Relaxed surfaces of Sc5Ru (C2/m)

Miller indices refer to the conventional cell with roughly a = 11.2 Å, b = 3.3 Å, c = 7.7 Å, beta = 111.8°. A slab's termination, or an adsorbate's site, needn't be the most stable one. Unless it was free, the lattice is the bulk crystal's, which may come from another functional.

A (201) slab (6 Ru and 30 Sc atoms), relaxed in r2SCAN with the first 14 atoms held:
36
Lattice="3.3122 0 0 0 22.1623 0 0 0 26.8064" pbc="T T F"
Ru 0 10.232 11.587
Ru 1.656 21.313 11.587
Sc 0 1.194 12.092
Sc 1.656 12.275 12.092
Sc 1.656 3.983 12.973
Sc 0 15.064 12.973
Sc 0 6.822 13.403
Sc 1.656 17.903 13.403
Sc 1.656 9.66 13.834
Sc 0 20.741 13.834
Sc 1.656 1.368 14.715
Sc 0 12.449 14.715
Ru 0 3.411 15.219
Ru 1.656 14.492 15.219
Sc 1.656 15.886 7.474
Sc 1.656 19.282 7.981
Ru 0 17.429 8.768
Sc 0 21.941 9.436
Sc 1.656 10.861 9.492
Sc 0 13.711 9.712
Sc 1.656 2.581 9.764
Sc 0 5.297 10.466
Sc 1.656 16.345 10.526
Sc 0 19.248 10.882
Sc 1.656 8.171 11.017
Sc 0 16.554 15.789
Sc 1.656 5.476 15.924
Sc 0 8.38 16.28
Sc 1.656 19.427 16.341
Sc 0 22.143 17.043
Sc 1.656 11.013 17.095
Sc 0 13.863 17.314
Sc 1.656 2.784 17.37
Ru 1.656 7.294 18.037
Sc 0 5.442 18.825
Sc 0 8.836 19.333
